Relaxed surfaces of TiNb5C4 (C2/m)

Miller indices refer to the conventional cell with roughly a = 13.7 Å, b = 3.1 Å, c = 6.3 Å, beta = 104.0°. A slab's termination, or an adsorbate's site, needn't be the most stable one. Unless it was free, the lattice is the bulk crystal's, which may come from another functional.

A (100) slab (8 C, 10 Nb and 2 Ti atoms), relaxed in RPBE:
20
Lattice="3.1379 0 0 0 6.2789 0 0 0 25.8323" pbc="T T F"
C 1.569 4.623 7.302
Nb 0 3.133 7.487
Nb 0 6.11 7.51
Nb 1.569 1.475 9.632
C 0 3.065 9.561
Ti 1.569 4.607 9.635
C 0 6.154 9.607
Nb 0 3.099 11.784
C 1.569 4.608 11.809
Nb 0 6.112 11.789
Nb 1.569 1.456 14.044
C 0 2.96 14.023
Nb 1.569 4.469 14.048
C 1.569 1.414 16.225
Ti 0 2.961 16.197
Nb 0 6.093 16.2
C 1.569 4.503 16.271
Nb 1.569 1.458 18.322
Nb 1.569 4.435 18.345
C 0 2.945 18.53

A (100) slab with H added as an adsorbate (16 C, 1 H, 20 Nb and 4 Ti atoms), relaxed in RPBE with the first 26 atoms held:
41
Lattice="6.2758 0 0 0 6.2789 0 0 0 25.8323" pbc="T T F"
C 1.569 4.623 6.052
C 4.707 4.623 6.052
Nb 0 3.133 6.237
Nb 3.138 3.133 6.237
Nb 0 6.11 6.26
Nb 3.138 6.11 6.26
C 0 3.065 8.311
C 3.138 3.065 8.311
Nb 1.569 1.475 8.382
Nb 4.707 1.475 8.382
Ti 1.569 4.607 8.385
Ti 4.707 4.607 8.385
C 0 6.154 8.357
C 3.138 6.154 8.357
Nb 0 3.099 10.534
Nb 3.138 3.099 10.534
Nb 0 6.112 10.539
Nb 3.138 6.112 10.539
C 1.569 4.608 10.559
C 4.707 4.608 10.559
Nb 1.569 1.456 12.794
Nb 4.707 1.456 12.794
C 0 2.96 12.773
C 3.138 2.96 12.773
Nb 1.569 4.469 12.798
Nb 4.707 4.469 12.798
Ti 0.01 2.961 14.946
Ti 3.128 2.961 14.946
C 1.569 1.414 14.982
C 4.707 1.419 14.968
C 1.569 4.506 15.022
C 4.707 4.5 15.012
Nb 0.001 6.093 14.961
Nb 3.137 6.093 14.961
Nb 4.707 1.476 17.049
Nb 1.569 1.427 17.103
Nb 4.707 4.424 17.072
Nb 1.569 4.473 17.119
C 0.012 2.948 17.274
C 3.126 2.948 17.274
H 1.569 6.093 18.243

A (100) slab with H added as an adsorbate (16 C, 1 H, 20 Nb and 4 Ti atoms), relaxed in RPBE with the first 26 atoms held:
41
Lattice="6.2758 0 0 0 6.2789 0 0 0 25.8323" pbc="T T F"
C 1.569 4.623 6.052
C 4.707 4.623 6.052
Nb 0 3.133 6.237
Nb 3.138 3.133 6.237
Nb 0 6.11 6.26
Nb 3.138 6.11 6.26
C 0 3.065 8.311
C 3.138 3.065 8.311
Nb 1.569 1.475 8.382
Nb 4.707 1.475 8.382
Ti 1.569 4.607 8.385
Ti 4.707 4.607 8.385
C 0 6.154 8.357
C 3.138 6.154 8.357
Nb 0 3.099 10.534
Nb 3.138 3.099 10.534
Nb 0 6.112 10.539
Nb 3.138 6.112 10.539
C 1.569 4.608 10.559
C 4.707 4.608 10.559
Nb 1.569 1.456 12.794
Nb 4.707 1.456 12.794
C 0 2.96 12.773
C 3.138 2.96 12.773
Nb 1.569 4.469 12.798
Nb 4.707 4.469 12.798
Ti 0 2.961 14.946
Ti 3.138 2.962 14.942
Nb 0 6.092 14.938
Nb 3.138 6.094 14.945
C 1.568 1.415 14.975
C 4.708 1.415 14.975
C 1.568 4.506 15.018
C 4.707 4.506 15.018
Nb 1.574 1.469 17.077
Nb 4.702 1.469 17.077
Nb 1.572 4.43 17.097
Nb 4.704 4.43 17.097
H 0 6.096 17.137
C 0 2.947 17.301
C 3.138 2.95 17.295

A (100) slab with N added as an adsorbate (16 C, 1 N, 20 Nb and 4 Ti atoms), relaxed in RPBE with the first 26 atoms held:
41
Lattice="6.2758 0 0 0 6.2789 0 0 0 25.8323" pbc="T T F"
C 1.569 4.623 6.052
C 4.707 4.623 6.052
Nb 0 3.133 6.237
Nb 3.138 3.133 6.237
Nb 0 6.11 6.26
Nb 3.138 6.11 6.26
C 0 3.065 8.311
C 3.138 3.065 8.311
Nb 1.569 1.475 8.382
Nb 4.707 1.475 8.382
Ti 1.569 4.607 8.385
Ti 4.707 4.607 8.385
C 0 6.154 8.357
C 3.138 6.154 8.357
Nb 0 3.099 10.534
Nb 3.138 3.099 10.534
Nb 0 6.112 10.539
Nb 3.138 6.112 10.539
C 1.569 4.608 10.559
C 4.707 4.608 10.559
Nb 1.569 1.456 12.794
Nb 4.707 1.456 12.794
C 0 2.96 12.773
C 3.138 2.96 12.773
Nb 1.569 4.469 12.798
Nb 4.707 4.469 12.798
Ti 0 2.962 14.924
C 1.564 1.422 14.965
C 4.712 1.422 14.965
Ti 3.138 2.961 14.961
C 1.564 4.498 15.007
C 4.712 4.498 15.007
Nb 0 6.094 15.026
Nb 3.138 6.094 14.952
Nb 1.525 1.437 17.052
Nb 4.75 1.437 17.052
Nb 1.524 4.469 17.072
Nb 4.751 4.469 17.072
C 0 2.953 17.197
C 3.138 2.951 17.304
N 0 6.094 17.286
